Relaxed surfaces of AlPtBe4 (P-6m2)

Miller indices refer to the conventional cell with roughly a = 4.4 Å, c = 7.8 Å. A slab's termination, or an adsorbate's site, needn't be the most stable one. Unless it was free, the lattice is the bulk crystal's, which may come from another functional.

A (10-10) slab (6 Al, 24 Be and 6 Pt atoms), relaxed in r2SCAN with the first 12 atoms held:
36
Lattice="4.3988 0 0 0 7.8668 0 0 0 24.3839" pbc="T T F"
Be 2.199 0 10.919
Al 0 1.522 10.925
Be 2.199 3.933 10.92
Al 0 6.345 10.925
Pt 2.199 2.025 12.195
Pt 2.199 5.842 12.195
Be 1.095 0 12.832
Be 3.304 0 12.832
Be 1.096 3.933 12.832
Be 3.303 3.933 12.832
Be 0 2.021 13.464
Be 0 5.846 13.464
Be 0 0 7.15
Al 2.199 1.343 7.227
Be 0 3.933 7.21
Al 2.199 6.524 7.227
Pt 0 2.037 8.322
Pt 0 5.83 8.322
Be 1.119 3.933 9.019
Be 3.279 3.933 9.019
Be 1.119 0 9.06
Be 3.28 0 9.06
Be 2.199 2.015 9.652
Be 2.199 5.851 9.652
Be 0 0 14.731
Al 2.199 1.447 14.683
Al 2.199 6.419 14.683
Be 0 3.933 14.792
Pt 0 2.012 16.03
Pt 0 5.855 16.03
Be 1.121 0 16.672
Be 3.278 0 16.672
Be 1.111 3.933 16.782
Be 3.288 3.933 16.782
Be 2.199 2.011 16.991
Be 2.199 5.856 16.991

A (0001) slab (4 Al, 16 Be and 4 Pt atoms), relaxed in r2SCAN with the first 9 atoms held:
24
Lattice="4.3988 0 0 -2.1994 3.8095 0 0 0 28.4316" pbc="T T F"
Be 2.199 1.27 12.956
Pt 0 2.54 12.952
Al 0 0 13.455
Be 2.199 0.005 14.977
Be 1.104 1.902 14.977
Be 3.295 1.902 14.977
Al 0 0 16.499
Be 2.199 1.27 16.998
Pt 0 2.54 17.001
Be 2.199 0.019 7.095
Be 1.116 1.895 7.095
Be 3.283 1.895 7.095
Al 0 0 8.456
Be 2.199 1.27 9.153
Pt 0 2.54 9.151
Be 2.199 0.009 11.042
Be 1.107 1.9 11.042
Be 3.291 1.9 11.042
Be 2.199 0.018 18.907
Be 1.116 1.895 18.907
Be 3.283 1.895 18.907
Be 2.199 1.27 20.782
Pt 0 2.54 20.786
Al 0 0 20.959

A (11-20) slab (10 Al, 40 Be and 10 Pt atoms), relaxed in r2SCAN:
60
Lattice="7.6189 0 0 0 7.8668 0 0 0 25.2262" pbc="T T F"
Be 1.842 0 7.272
Be 1.93 3.933 7.265
Be 3.921 3.933 7.943
Be 3.834 0 8.101
Pt 2.556 2.013 8.215
Pt 2.556 5.853 8.215
Al 0.09 1.421 8.291
Al 0.09 6.446 8.291
Be 4.901 2.004 8.368
Be 4.901 5.863 8.368
Be 5.76 0 9.137
Be 5.741 3.933 9.114
Be 1.93 0 9.416
Be 1.981 3.933 9.361
Be 0.007 3.933 10.332
Be 0.018 0 10.418
Al 3.783 1.451 10.446
Be 1.291 2.025 10.422
Pt 6.327 2.036 10.381
Be 1.291 5.841 10.422
Pt 6.327 5.83 10.381
Al 3.783 6.416 10.446
Be 1.93 0 11.532
Be 5.71 0 11.486
Be 1.852 3.933 11.522
Be 5.694 3.933 11.476
Be 3.847 0 12.613
Al 7.6 1.505 12.613
Pt 2.518 2.042 12.613
Be 5.058 2.034 12.613
Be 3.798 3.933 12.613
Pt 2.518 5.825 12.613
Be 5.058 5.833 12.613
Al 7.6 6.362 12.613
Be 1.93 0 13.695
Be 5.71 0 13.74
Be 1.852 3.933 13.704
Be 5.694 3.933 13.75
Be 0.018 0 14.808
Al 3.783 1.451 14.78
Be 1.291 2.025 14.804
Pt 6.327 2.036 14.845
Be 1.291 5.841 14.804
Pt 6.327 5.83 14.845
Al 3.783 6.416 14.78
Be 0.007 3.933 14.894
Be 1.93 0 15.81
Be 1.981 3.933 15.865
Be 5.76 0 16.089
Be 5.741 3.933 16.112
Al 0.09 1.421 16.935
Be 4.901 2.004 16.859
Be 4.901 5.863 16.859
Al 0.09 6.446 16.935
Pt 2.556 2.013 17.011
Pt 2.556 5.853 17.011
Be 3.834 0 17.125
Be 3.921 3.933 17.284
Be 1.842 0 17.955
Be 1.93 3.933 17.961

A (21-30) slab (16 Al, 64 Be and 16 Pt atoms), relaxed in r2SCAN with the first 38 atoms held:
96
Lattice="7.8668 0 0 0 11.6381 0 0 0 26.4677" pbc="T T F"
Pt 2.025 6.65 11.195
Pt 5.842 6.65 11.195
Be 0 5.398 11.436
Be 3.933 5.399 11.435
Be 0 11.224 11.43
Be 3.933 11.224 11.43
Be 2.021 4.156 11.675
Be 5.846 4.156 11.675
Al 1.522 1.663 12.154
Al 6.345 1.663 12.154
Be 0 7.485 12.158
Be 3.933 7.485 12.158
Pt 2.025 10.807 12.634
Pt 5.842 10.807 12.634
Be 0 3.743 12.869
Be 3.933 3.742 12.87
Be 0 9.555 12.875
Be 3.933 9.556 12.875
Be 2.021 8.313 13.114
Be 5.846 8.313 13.114
Be 0 0.003 13.598
Be 3.933 0.003 13.598
Al 1.522 5.819 13.594
Al 6.345 5.819 13.594
Pt 2.025 3.325 14.074
Pt 5.842 3.325 14.074
Be 0 2.073 14.315
Be 3.933 2.074 14.315
Be 0 7.899 14.309
Be 3.933 7.899 14.31
Be 2.021 0.831 14.554
Be 5.846 0.831 14.554
Be 0 4.16 15.038
Be 3.933 4.159 15.038
Al 1.522 9.976 15.034
Al 6.345 9.976 15.034
Pt 2.025 7.482 15.514
Pt 5.842 7.482 15.514
Be 3.933 10.348 7.275
Be 0 10.473 7.258
Al 1.384 0.73 7.95
Al 6.483 0.73 7.95
Be 3.933 8.529 8.321
Pt 2.015 9.92 8.327
Pt 5.852 9.92 8.327
Be 0 8.665 8.442
Be 0 2.845 8.575
Be 3.933 2.908 8.634
Be 2.004 7.648 8.917
Be 5.863 7.648 8.917
Be 3.933 10.681 9.342
Al 1.391 4.947 9.358
Al 6.475 4.947 9.358
Be 0 10.785 9.37
Pt 2.036 2.513 9.664
Pt 5.831 2.513 9.664
Be 3.933 6.979 9.837
Be 3.933 1.171 9.887
Be 0 6.99 9.858
Be 0 1.203 10.024
Be 2.026 11.598 10.238
Be 5.841 11.598 10.238
Be 3.933 3.32 10.727
Al 1.446 9.156 10.742
Al 6.421 9.156 10.742
Be 0 3.305 10.755
Be 0 0.425 15.752
Be 3.933 0.404 15.817
Be 0 6.218 15.756
Be 3.933 6.219 15.788
Be 2.019 4.953 15.997
Be 5.848 4.953 15.997
Al 1.436 2.499 16.423
Al 6.431 2.499 16.423
Be 0 8.29 16.631
Be 3.933 8.291 16.658
Pt 2.009 11.624 17.002
Pt 5.857 11.624 17.002
Be 0 4.525 17.105
Be 3.933 4.517 17.172
Be 0 10.377 17.234
Be 2.003 9.252 17.266
Be 5.864 9.252 17.266
Be 3.933 10.346 17.378
Al 1.424 6.546 17.866
Al 6.443 6.546 17.866
Be 0 0.855 17.95
Be 3.933 0.803 18.067
Pt 2.016 4.132 18.388
Pt 5.851 4.132 18.388
Be 2.012 1.772 18.621
Be 5.855 1.772 18.621
Be 0 2.885 18.715
Be 3.933 2.819 18.85
Be 3.933 4.894 19.238
Be 0 5 19.192
